Relaxed crystal structures

Ag12Cd6Sn4MoSiTe12Se12 (C2), relaxed in r2SCAN+rVV10:
{"group": "C2", "cell": {"a": 19.367, "b": 12.469, "c": 12.339, "beta": 106.99}, "sites": [["Mo", "2a", 0, 0.7169, 0], ["Si", "2b", 0, 0.7306, 0.5], ["Sn", "4c", 0.3325, 0.7315, 0.1657], ["Sn", "4c", 0.3345, 0.7339, 0.6657], ["Cd", "2a", 0, 0.2266, 0], ["Cd", "2b", 0, 0.2257, 0.5], ["Cd", "4c", 0.3334, 0.2276, 0.1735], ["Cd", "4c", 0.3364, 0.2333, 0.668], ["Ag", "4c", 0.1635, -0.0042, 0.0862], ["Ag", "4c", 0.1644, -0.0052, 0.5865], ["Ag", "4c", 0.4989, 0.0069, 0.2526], ["Ag", "4c", 0.0009, -0.0069, 0.2511], ["Ag", "4c", 0.3374, 0.0054, 0.4194], ["Ag", "4c", 0.333, 0.0001, 0.9172], ["Te", "4c", 0.0744, 0.8523, 0.1512], ["Te", "4c", 0.075, 0.8529, 0.6523], ["Te", "4c", 0.4162, 0.8636, 0.3316], ["Te", "4c", 0.4177, 0.8668, 0.831], ["Te", "4c", 0.7481, 0.8672, 0.4996], ["Te", "4c", 0.7514, 0.8638, 1.0005], ["Se", "4c", 0.0806, 0.6142, 0.9211], ["Se", "4c", 0.0727, 0.623, 0.4264], ["Se", "4c", 0.4139, 0.6072, 0.0881], ["Se", "4c", 0.4135, 0.6076, 0.5869], ["Se", "4c", 0.7446, 0.6086, 0.254], ["Se", "4c", 0.7474, 0.6105, 0.7506]]}

Ag12Cd5AlSn5MoTe12Se12 (C2), relaxed in r2SCAN+rVV10:
{"group": "C2", "cell": {"a": 19.316, "b": 12.523, "c": 12.335, "beta": 106.66}, "sites": [["Sn", "2a", 0, 0.733, 0], ["Al", "2b", 0, 0.7294, 0.5], ["Sn", "4c", 0.3307, 0.7374, 0.1659], ["Sn", "4c", 0.3363, 0.733, 0.6715], ["Mo", "2a", 0, 0.2189, 0], ["Cd", "2b", 0, 0.2228, 0.5], ["Cd", "4c", 0.3372, 0.2294, 0.174], ["Cd", "4c", 0.3341, 0.2299, 0.6585], ["Ag", "4c", 0.165, 0.0033, 0.0787], ["Ag", "4c", 0.1658, -0.0041, 0.5829], ["Ag", "4c", 0.5012, 0.0003, 0.2523], ["Ag", "4c", -0.0021, -0.0065, 0.2504], ["Ag", "4c", 0.3366, 0.0093, 0.4183], ["Ag", "4c", 0.3348, 0.0024, 0.9123], ["Te", "4c", 0.0845, 0.8629, 0.1651], ["Te", "4c", 0.0787, 0.857, 0.6548], ["Te", "4c", 0.4165, 0.8641, 0.3339], ["Te", "4c", 0.4268, 0.8545, 0.8524], ["Te", "4c", 0.7441, 0.8665, 0.4956], ["Te", "4c", 0.7508, 0.8666, 1.0056], ["Se", "4c", 0.0797, 0.6092, 0.9199], ["Se", "4c", 0.0752, 0.6173, 0.421], ["Se", "4c", 0.4204, 0.6168, 0.0844], ["Se", "4c", 0.4139, 0.6067, 0.5886], ["Se", "4c", 0.7458, 0.6095, 0.2511], ["Se", "4c", 0.7467, 0.6115, 0.75]]}

Ag12Cd5HfSn5TcTe12Se12 (C2), relaxed in r2SCAN+rVV10:
{"group": "C2", "cell": {"a": 19.432, "b": 12.523, "c": 12.447, "beta": 107.12}, "sites": [["Sn", "2a", 0, 0.733, 0], ["Hf", "2b", 0, 0.7192, 0.5], ["Sn", "4c", 0.3324, 0.7343, 0.1666], ["Sn", "4c", 0.3349, 0.731, 0.668], ["Tc", "2a", 0, 0.206, 0], ["Cd", "2b", 0, 0.226, 0.5], ["Cd", "4c", 0.3329, 0.2268, 0.1659], ["Cd", "4c", 0.3303, 0.2312, 0.667], ["Ag", "4c", 0.1654, 0.0013, 0.0846], ["Ag", "4c", 0.1677, -0.0024, 0.5841], ["Ag", "4c", 0.5033, -0.0054, 0.2423], ["Ag", "4c", -0.0032, -0.0041, 0.2543], ["Ag", "4c", 0.3382, 0.0023, 0.4185], ["Ag", "4c", 0.335, -0.0024, 0.9141], ["Te", "4c", 0.0813, 0.8653, 0.1664], ["Te", "4c", 0.082, 0.8546, 0.6577], ["Te", "4c", 0.4183, 0.8646, 0.331], ["Te", "4c", 0.4196, 0.8509, 0.8443], ["Te", "4c", 0.7459, 0.8653, 0.4971], ["Te", "4c", 0.7503, 0.8657, 0.9995], ["Se", "4c", 0.08, 0.6097, 0.9212], ["Se", "4c", 0.0799, 0.6121, 0.4123], ["Se", "4c", 0.413, 0.6089, 0.0894], ["Se", "4c", 0.4137, 0.6076, 0.5858], ["Se", "4c", 0.7473, 0.6089, 0.2553], ["Se", "4c", 0.7468, 0.6098, 0.7535]]}

Ag12Cd6Sn4TaMoTe12Se12 (C2), relaxed in r2SCAN+rVV10:
{"group": "C2", "cell": {"a": 19.481, "b": 12.43, "c": 12.397, "beta": 106.96}, "sites": [["Mo", "2a", 0, 0.7185, 0], ["Ta", "2b", 0, 0.7159, 0.5], ["Sn", "4c", 0.3348, 0.7329, 0.1658], ["Sn", "4c", 0.3347, 0.7324, 0.6657], ["Cd", "2a", 0, 0.2266, 0], ["Cd", "2b", 0, 0.2232, 0.5], ["Cd", "4c", 0.3313, 0.2312, 0.1691], ["Cd", "4c", 0.3319, 0.2337, 0.6735], ["Ag", "4c", 0.1635, -0.0039, 0.0881], ["Ag", "4c", 0.1637, -0.0021, 0.5886], ["Ag", "4c", 0.4985, 0.0023, 0.2495], ["Ag", "4c", -0.001, -0.0063, 0.2497], ["Ag", "4c", 0.3331, 0.0008, 0.4182], ["Ag", "4c", 0.3345, 0.0024, 0.9201], ["Te", "4c", 0.0742, 0.8535, 0.1522], ["Te", "4c", 0.0762, 0.8505, 0.6541], ["Te", "4c", 0.4166, 0.864, 0.3343], ["Te", "4c", 0.4163, 0.8655, 0.8324], ["Te", "4c", 0.7508, 0.8655, 0.4971], ["Te", "4c", 0.7498, 0.8662, 0.997], ["Se", "4c", 0.0796, 0.6162, 0.9195], ["Se", "4c", 0.0811, 0.6156, 0.4187], ["Se", "4c", 0.4139, 0.6072, 0.0864], ["Se", "4c", 0.4141, 0.6054, 0.5874], ["Se", "4c", 0.7453, 0.6094, 0.2536], ["Se", "4c", 0.7455, 0.6099, 0.7549]]}

Ag11Cd6HfSn5MoTe12Se12 (P1), relaxed in r2SCAN+rVV10:
{"group": "P1", "cell": {"a": 11.653, "b": 12.403, "c": 12.407, "alpha": 90.14, "beta": 105.73, "gamma": 58.66}, "sites": [["Sn", "1a", 0, 0.733, 0], ["Hf", "1a", 0.0278, 0.7504, 0.5319], ["Sn", "1a", 0.7091, 0.4254, 0.1921], ["Sn", "1a", 0.3619, 0.0892, 0.86], ["Sn", "1a", 0.705, 0.4263, 0.6815], ["Sn", "1a", 0.3467, 0.0973, 0.3535], ["Cd", "1a", 0.0277, 0.257, 0.0094], ["Cd", "1a", 0.0331, 0.2467, 0.5221], ["Cd", "1a", 0.6896, 0.9191, 0.2237], ["Cd", "1a", 0.4037, 0.5701, 0.8543], ["Cd", "1a", 0.6789, 0.9394, 0.6991], ["Cd", "1a", 0.3394, 0.6089, 0.3484], ["Ag", "1a", 0.3467, 0.8564, 0.0999], ["Ag", "1a", 0.7017, 0.2065, 0.9453], ["Ag", "1a", 0.3564, 0.8449, 0.5935], ["Ag", "1a", 0.6806, 0.202, 0.4302], ["Ag", "1a", 0.0305, 0.5307, 0.2558], ["Ag", "1a", 0.0391, 0.5178, 0.7673], ["Ag", "1a", 0.0296, 0.0043, 0.2614], ["Ag", "1a", 0.0157, 0.0189, 0.7656], ["Ag", "1a", 0.717, 0.6936, 0.4407], ["Ag", "1a", 0.3602, 0.3612, 0.5975], ["Ag", "1a", 0.6928, 0.7039, 0.9352], ["Mo", "1a", 0.386, 0.3427, 0.1014], ["Te", "1a", 0.1726, 0.8016, 0.1632], ["Te", "1a", 0.8533, 0.9841, 0.8663], ["Te", "1a", 0.1986, 0.7978, 0.6958], ["Te", "1a", 0.874, 0.9712, 0.3773], ["Te", "1a", 0.8798, 0.474, 0.3604], ["Te", "1a", 0.2049, 0.3015, 0.6893], ["Te", "1a", 0.8603, 0.487, 0.8533], ["Te", "1a", 0.2067, 0.3194, 0.1746], ["Te", "1a", 0.5226, 0.1441, 0.5163], ["Te", "1a", 0.5384, 0.6391, 0.5117], ["Te", "1a", 0.5491, 0.133, 1.0346], ["Te", "1a", 0.5389, 0.6432, 0.0293], ["Se", "1a", 0.2553, 0.502, 0.9396], ["Se", "1a", 0.8342, 0.7418, 0.1164], ["Se", "1a", 0.1805, 0.5666, 0.4424], ["Se", "1a", 0.8653, 0.732, 0.6195], ["Se", "1a", 0.8731, 0.2244, 0.1167], ["Se", "1a", 0.1934, 0.0515, 0.9308], ["Se", "1a", 0.8546, 0.2239, 0.6023], ["Se", "1a", 0.1908, 0.0482, 0.4319], ["Se", "1a", 0.5037, 0.8919, 0.2801], ["Se", "1a", 0.5499, 0.3773, 0.7582], ["Se", "1a", 0.5064, 0.8951, 0.7686], ["Se", "1a", 0.5212, 0.3916, 0.2568]]}

Ag12Cd5Sn5TcSiTe12Se12 (C2), relaxed in r2SCAN+rVV10:
{"group": "C2", "cell": {"a": 19.32, "b": 12.525, "c": 12.37, "beta": 107.01}, "sites": [["Sn", "2a", 0, 0.733, 0], ["Si", "2b", 0, 0.7304, 0.5], ["Sn", "4c", 0.33, 0.7341, 0.1661], ["Sn", "4c", 0.336, 0.7333, 0.6697], ["Tc", "2a", 0, 0.2084, 0], ["Cd", "2b", 0, 0.229, 0.5], ["Cd", "4c", 0.3356, 0.2252, 0.1714], ["Cd", "4c", 0.3342, 0.233, 0.66], ["Ag", "4c", 0.1656, 0.0006, 0.0799], ["Ag", "4c", 0.165, -0.0029, 0.585], ["Ag", "4c", 0.5027, 0.0032, 0.2522], ["Ag", "4c", -0.0024, -0.0063, 0.2565], ["Ag", "4c", 0.3373, 0.0064, 0.4181], ["Ag", "4c", 0.3358, -0.0028, 0.911], ["Te", "4c", 0.0823, 0.8652, 0.166], ["Te", "4c", 0.0775, 0.8509, 0.6504], ["Te", "4c", 0.416, 0.8652, 0.3304], ["Te", "4c", 0.4237, 0.8558, 0.8414], ["Te", "4c", 0.7451, 0.8683, 0.4949], ["Te", "4c", 0.7507, 0.8645, 1.0048], ["Se", "4c", 0.08, 0.6088, 0.9213], ["Se", "4c", 0.0724, 0.6221, 0.426], ["Se", "4c", 0.4139, 0.6095, 0.0921], ["Se", "4c", 0.414, 0.6096, 0.5858], ["Se", "4c", 0.7452, 0.6093, 0.2531], ["Se", "4c", 0.749, 0.6112, 0.7495]]}
